Relaxed crystal structures

Tl4VBr6 (Im-3m), relaxed in r2SCAN+U+rVV10:
{"group": "Im-3m", "cell": {"a": 9.245}, "sites": [["Tl", "8c", 0.25, 0.25, 0.25], ["V", "2a", 0, 0, 0], ["Br", "12e", 0.291, 0, 0]]}

VReBr6 (P31m), relaxed in r2SCAN+U+rVV10:
{"group": "P31m", "cell": {"a": 6.529, "c": 6.104}, "sites": [["V", "1a", 0, 0, 0.02], ["Re", "1a", 0, 0, 0.5008], ["Br", "3c", 0.3182, 0, 0.2681], ["Br", "3c", 0.6901, 0, 0.7498]]}

Tl2NbVBr6 (P21/m), relaxed in r2SCAN+U+rVV10:
{"group": "P2_1/m", "cell": {"a": 12.343, "b": 7.323, "c": 6.415, "beta": 89.9}, "sites": [["Tl", "2e", 0.5939, 0.25, 0.7272], ["Tl", "2e", 0.902, 0.25, 0.2344], ["V", "2e", 0.2497, 0.25, 0.0888], ["Nb", "2e", 0.2499, 0.25, 0.5886], ["Br", "2e", 0.4223, 0.25, 0.3323], ["Br", "4f", 0.161, 0.5011, 0.3327], ["Br", "2e", 0.0779, 0.25, 0.849], ["Br", "4f", 0.3389, 0.5007, 0.8475]]}

TlVHBr2 (Cmcm), relaxed in r2SCAN+U+rVV10:
{"group": "Cmcm", "cell": {"a": 7.42, "b": 11.349, "c": 5.645}, "sites": [["Tl", "4c", 0, 0.6393, 0.25], ["V", "4a", 0, 0, 0], ["H", "4c", 0, 0.1045, 0.25], ["Br", "8g", 0.2436, 0.8805, 0.25]]}

V3HBr5 (Cmcm), relaxed in r2SCAN+U+rVV10:
{"group": "Cmcm", "cell": {"a": 3.882, "b": 12.934, "c": 17.266}, "sites": [["V", "4b", 0, 0.5, 0], ["V", "8f", 0, 0.0549, 0.118], ["H", "4a", 0, 0, 0], ["Br", "4c", 0, 0.1425, 0.25], ["Br", "8f", 0, 0.6768, 0.0703], ["Br", "8f", 0, 0.4198, 0.1393]]}

TlVHBr2 (Cmcm), relaxed in HSE06:
{"group": "Cmcm", "cell": {"a": 7.591, "b": 11.918, "c": 5.664}, "sites": [["Tl", "4c", 0, 0.6504, 0.25], ["V", "4a", 0, 0, 0], ["H", "4c", 0, 0.0984, 0.25], ["Br", "8g", 0.2381, 0.8869, 0.25]]}

TlVHBr2 (Amm2), relaxed in r2SCAN+U+rVV10:
{"group": "Amm2", "cell": {"a": 5.801, "b": 7.159, "c": 12.153}, "sites": [["Tl", "2a", 0, 0, 0.675], ["Tl", "2b", 0.5, 0, 0.3203], ["V", "4c", 0.222, 0, -0.0114], ["H", "4d", 0, 0.1668, 0.9407], ["Br", "2a", 0, 0, 0.1834], ["Br", "2b", 0.5, 0, 0.8159], ["Br", "4e", 0.5, 0.2593, 0.0637]]}

TlVHBr2 (C2), relaxed in r2SCAN+U+rVV10:
{"group": "C2", "cell": {"a": 6.86, "b": 12.892, "c": 5.96, "beta": 111.27}, "sites": [["Tl", "2a", 0, 0, 0], ["Tl", "2b", 0, 0.3833, 0.5], ["V", "4c", -0.0032, 0.642, 0.7196], ["H", "4c", 0.1846, 0.5949, 0.5826], ["Br", "2a", 0, 0.4773, 0], ["Br", "2b", 0, 0.8215, 0.5], ["Br", "4c", 0.2071, 0.2067, 0.8782]]}

TlVHBr2 (Pmn21), relaxed in r2SCAN+U+rVV10:
{"group": "Pmn2_1", "cell": {"a": 7.169, "b": 5.859, "c": 12.042}, "sites": [["Tl", "2a", 0, 1.0256, 0.67], ["Tl", "2a", 0, 0.5346, 0.3023], ["V", "2a", 0, 0.2615, 0.9692], ["V", "2a", 0, 0.8196, 0.968], ["H", "4b", 0.1657, 0.0421, 0.9191], ["Br", "2a", 0, 0.0401, 0.1644], ["Br", "2a", 0, 0.5386, 0.7957], ["Br", "4b", 0.2569, 0.542, 0.0442]]}
